Relaxed structures: I41/amd HfSiO4(101) on Cmcm NaAlF4(010)

2 cells of HfSiO4(101) on 3 of NaAlF4(010), with [010] along [10-1]; the film is strained by +0.7% and −3.6% in the plane and +0.9% along its normal. The learned potential PET-MAD placed the film on the substrate, for up to three pairs of terminations. DFT then relaxed up to 6 Å on each side of the interface, with the rest of the substrate held and the rest of the film rigid, and the same atoms of each slab alone.

The interface (18 Al, 72 F, 20 Hf, 18 Na, 80 O and 20 Si atoms), relaxed in r2SCAN+rVV10:
228
Lattice="3.6063 5.2148 0 -7.2127 5.2148 0 0 0 56" pbc="T T F"
F -0.002 0.036 6.605
F -0.001 2.583 6.615
Na -5.412 3.917 6.597
Na -1.806 3.917 6.597
Na 1.801 3.917 6.597
F -3.608 5.251 6.605
F -0.002 5.251 6.605
F -3.607 7.798 6.615
F -0.001 7.798 6.615
Al 0 1.304 7.82
Al -3.607 6.519 7.82
Al 0 6.519 7.82
F -5.41 6.516 7.914
F -1.804 6.516 7.914
F 1.802 6.516 7.914
F -0.002 2.602 9.126
F -3.607 5.211 9.118
F 0 5.211 9.118
F -3.609 7.816 9.126
F -0.002 7.816 9.126
F -3.607 10.426 9.118
F -5.409 3.912 10.328
F -1.803 3.912 10.328
F 1.803 3.912 10.328
Al -3.606 3.911 10.394
Al 0.001 3.911 10.394
Al -3.606 9.126 10.394
F -3.606 2.666 11.656
F 0 2.666 11.656
F -3.606 5.156 11.656
F 0 5.156 11.656
F -3.606 7.881 11.656
F -3.606 10.371 11.656
Na -1.803 1.304 12.01
Na -5.41 6.519 12.01
Na -1.803 6.519 12.01
Na -3.606 3.911 13.625
Na 0 3.911 13.625
Na -3.606 9.126 13.625
F -1.803 2.549 13.978
F -5.41 5.274 13.978
F -1.803 5.273 13.978
F 1.803 5.273 13.978
F -5.41 7.764 13.978
F -1.803 7.764 13.978
Al -1.803 1.304 15.242
Al -5.41 6.519 15.242
Al -1.803 6.519 15.242
F 0 1.304 15.306
F -3.606 6.518 15.306
F 0 6.518 15.306
F -1.803 2.607 16.509
F 1.803 2.607 16.509
F -5.41 5.215 16.509
F -1.803 5.215 16.509
F 1.803 5.215 16.509
F -1.803 7.822 16.509
F -3.606 3.911 17.712
F 0 3.911 17.712
F -3.606 9.126 17.712
Al -5.41 3.911 17.775
Al -1.803 3.911 17.775
Al 1.803 3.911 17.775
F -1.803 2.666 19.039
F 1.803 2.666 19.039
F -5.41 5.156 19.039
F -1.803 5.156 19.039
F 1.803 5.156 19.039
F -1.803 7.881 19.039
Na 0 1.304 19.393
Na -3.606 6.518 19.393
Na 0 6.518 19.393
Na -5.41 3.911 21.007
Na -1.803 3.911 21.007
Na 1.803 3.911 21.007
F 0 0.059 21.361
F 0 2.549 21.361
F -3.606 5.273 21.361
F 0 5.273 21.361
F -3.606 7.764 21.361
F 0 7.764 21.361
Al -0.005 1.321 22.615
Al -3.614 6.53 22.635
Al 0.005 6.533 22.627
F -5.424 6.428 22.679
F 1.813 6.463 22.657
F -1.807 6.6 22.736
F -3.865 8.002 23.706
F -3.418 2.697 23.77
F 0.046 2.74 23.821
F -0.029 0.196 24.041
F -0.045 5.297 23.994
F -3.553 5.364 24.06
F -1.801 9.075 24.639
Al -3.54 9.14 25.07
Al -3.672 3.786 25.172
Al -0.021 3.936 25.177
F -1.852 3.91 25.277
F 1.847 4.119 25.28
Na -5.278 6.631 26.053
F -3.493 7.738 26.062
F -0.296 7.641 26.218
F 0.144 2.601 26.303
F -6.704 4.951 26.511
F -4.03 4.836 26.588
F -0.095 5.018 26.616
Na -1.257 1.21 27.236
Na -2.118 6.607 27.175
Hf -5.486 4.618 28.544
O -4.733 6.449 28.512
O -1.445 3.066 28.613
Hf -0.106 4.503 28.685
O -3.081 8.285 28.726
O 0.695 6.312 28.761
O -0.021 0.499 28.992
O -1.841 5.645 29.06
O -3.995 3.514 29.415
O 1.497 3.526 29.386
Si -4.417 7.734 29.414
Si -2.7 2.519 29.451
Si 0.117 0.501 30.577
Si -1.69 5.679 30.637
O -5.726 4.828 30.689
O -0.371 4.718 30.781
O -2.541 2.437 31.085
O -4.338 7.585 31.055
O 0.173 1.913 31.372
O 2.483 5.149 31.446
O -1.605 7.095 31.409
O -2.945 5.148 31.488
Hf -4.32 3.682 31.756
Hf 1.131 3.665 31.78
Hf -1.534 1.661 32.809
Hf -3.333 6.863 32.816
O -0.629 3.45 33.197
O -4.698 5.399 33.178
O 0.72 5.394 33.176
O -2.457 8.684 33.159
O -3.322 2.943 33.442
O -5.113 8.15 33.441
O -0.059 0.617 33.951
Si -5.985 4.862 33.986
Si -0.576 4.862 33.986
O -1.862 5.832 33.951
Si -3.159 2.842 35.047
Si -4.962 8.057 35.047
O -1.877 1.866 35.083
O -3.68 7.081 35.083
O -5.818 4.75 35.589
O -0.408 4.75 35.589
O 0.998 2.291 35.897
O -3.085 4.239 35.864
O 2.325 4.239 35.864
O -0.805 7.506 35.897
Hf -0.399 0.838 36.197
Hf -2.202 6.053 36.197
Hf -4.796 4.011 37.286
Hf 0.613 4.011 37.286
O -0.79 2.561 37.583
O -3.912 5.823 37.623
O 1.498 5.823 37.623
O -2.593 7.776 37.583
O -6.587 5.319 37.895
O -1.178 5.319 37.895
Si -2.037 2.007 38.437
O -3.323 2.977 38.402
Si -3.84 7.222 38.437
O -5.127 8.192 38.402
O -5.142 4.226 39.534
O 0.268 4.226 39.534
Si -6.423 5.202 39.498
Si -1.014 5.202 39.498
O -1.87 1.895 40.04
O -3.673 7.11 40.04
O 0.863 1.385 40.315
O -2.266 4.652 40.347
O 3.143 4.652 40.347
O -0.94 6.599 40.315
Hf -3.663 3.198 40.648
Hf 1.746 3.198 40.648
Hf -0.848 1.156 41.737
Hf -2.651 6.371 41.737
O -4.054 4.921 42.034
O 1.355 4.921 42.034
O 0.037 2.968 42.074
O -1.767 8.183 42.074
O -2.639 2.465 42.346
O -4.443 7.68 42.346
Si -5.302 4.367 42.888
Si 0.108 4.367 42.888
O -6.588 5.338 42.853
O -1.178 5.338 42.853
Si -2.475 2.348 43.949
Si -4.278 7.563 43.949
O -1.194 1.372 43.985
O -2.997 6.587 43.985
O -5.134 4.256 44.491
O 0.275 4.256 44.491
O -2.403 3.744 44.754
O -5.572 7.029 44.75
O -0.163 7.029 44.75
O -4.206 8.959 44.754
Hf -6.917 5.545 45.128
Hf -1.507 5.545 45.128
Hf -4.178 3.55 46.167
Hf 1.231 3.549 46.167
O -0.086 2.046 46.468
O -3.235 5.313 46.481
O 2.174 5.313 46.481
O -1.889 7.261 46.468
O -5.945 4.813 46.928
O -0.536 4.813 46.928
O -2.667 2.431 47.15
O -4.47 7.646 47.15
Si -1.325 1.471 47.311
Si -3.128 6.686 47.311
O -4.456 3.726 48.508
O 0.953 3.726 48.508
Si -5.798 4.694 48.6
Si -0.389 4.694 48.6
O -1.226 1.42 48.878
O -3.03 6.635 48.878
Hf -2.911 2.591 49.168
Hf -4.714 7.806 49.168
O -1.583 4.008 49.413
O -5.566 6.058 49.402
O -0.157 6.058 49.402
O -3.386 9.223 49.413

The strained slab of I41/amd HfSiO4(101) alone (20 Hf, 80 O and 20 Si atoms), relaxed in r2SCAN+rVV10:
120
Lattice="3.6063 5.2148 0 -7.2127 5.2148 0 0 0 34.56" pbc="T T F"
O -1.466 3.193 6.82
O -4.693 6.353 6.834
O 0.717 6.353 6.833
O -3.269 8.408 6.82
Hf -5.538 4.601 7.078
Hf -0.129 4.601 7.078
O -0.009 0.563 7.382
O -1.812 5.778 7.382
Si -2.654 2.5 7.648
Si -4.457 7.715 7.648
O -3.999 3.464 7.747
O 1.41 3.464 7.747
Si 0.091 0.507 8.949
Si -1.713 5.722 8.949
O -5.78 4.76 9.099
O -0.371 4.76 9.099
O -2.491 2.374 9.312
O -4.294 7.588 9.312
O 0.206 1.877 9.782
O -2.948 5.141 9.79
O 2.461 5.141 9.79
O -1.597 7.092 9.782
Hf -4.276 3.648 10.09
Hf 1.134 3.648 10.09
Hf -1.533 1.65 11.128
Hf -3.336 6.864 11.128
O -0.638 3.452 11.501
O -4.688 5.384 11.497
O 0.722 5.384 11.497
O -2.441 8.666 11.501
O -3.3 2.927 11.752
O -5.103 8.142 11.752
O -0.056 0.609 12.268
Si -5.983 4.854 12.303
Si -0.573 4.854 12.303
O -1.859 5.824 12.268
O -1.875 1.858 13.4
Si -3.156 2.834 13.365
O -3.678 7.073 13.4
Si -4.959 8.049 13.365
O -5.815 4.742 13.906
O -0.406 4.742 13.906
O 1.001 2.283 14.214
O -3.082 4.231 14.182
O 2.327 4.231 14.182
O -0.802 7.498 14.214
Hf -0.396 0.83 14.515
Hf -2.199 6.045 14.515
Hf -4.794 4.003 15.604
Hf 0.616 4.003 15.604
O -0.787 2.553 15.9
O -3.909 5.815 15.941
O 1.501 5.815 15.941
O -2.591 7.768 15.9
O -6.585 5.312 16.213
O -1.175 5.312 16.213
O -3.321 2.97 16.719
O -5.124 8.184 16.719
Si -2.034 1.999 16.754
Si -3.838 7.214 16.754
Si -6.421 5.194 17.815
Si -1.011 5.194 17.815
O -5.139 4.218 17.851
O 0.27 4.218 17.851
O -1.867 1.888 18.357
O -3.67 7.103 18.357
O 0.866 1.377 18.633
O -0.937 6.591 18.633
O -2.264 4.644 18.665
O 3.146 4.644 18.665
Hf -3.661 3.191 18.966
Hf 1.749 3.19 18.966
Hf -0.846 1.148 20.055
Hf -2.649 6.363 20.055
O 0.039 2.96 20.392
O -4.052 4.913 20.351
O 1.358 4.913 20.351
O -1.764 8.175 20.392
O -2.637 2.457 20.664
O -4.44 7.672 20.664
Si -5.299 4.359 21.205
Si 0.11 4.359 21.205
O -6.585 5.33 21.17
O -1.176 5.33 21.17
O -1.191 1.364 22.302
Si -2.473 2.34 22.266
O -2.994 6.579 22.302
Si -4.276 7.555 22.266
O -5.132 4.248 22.808
O 0.278 4.248 22.808
O -2.4 3.736 23.071
O -5.569 7.021 23.068
O -0.16 7.021 23.068
O -4.204 8.951 23.071
Hf -6.914 5.537 23.445
Hf -1.505 5.537 23.445
Hf -4.176 3.542 24.485
Hf 1.234 3.542 24.485
O -0.084 2.039 24.786
O -3.233 5.305 24.799
O 2.177 5.305 24.799
O -1.887 7.253 24.786
O -5.943 4.805 25.245
O -0.533 4.805 25.245
O -2.664 2.423 25.467
O -4.468 7.638 25.467
Si -1.322 1.463 25.629
Si -3.125 6.678 25.629
O -4.454 3.718 26.826
O 0.956 3.718 26.826
Si -5.796 4.686 26.918
Si -0.386 4.686 26.918
O -1.224 1.412 27.196
O -3.027 6.627 27.196
Hf -2.909 2.583 27.486
Hf -4.712 7.798 27.486
O -1.581 4 27.73
O -5.564 6.05 27.72
O -0.154 6.05 27.72
O -3.384 9.215 27.73
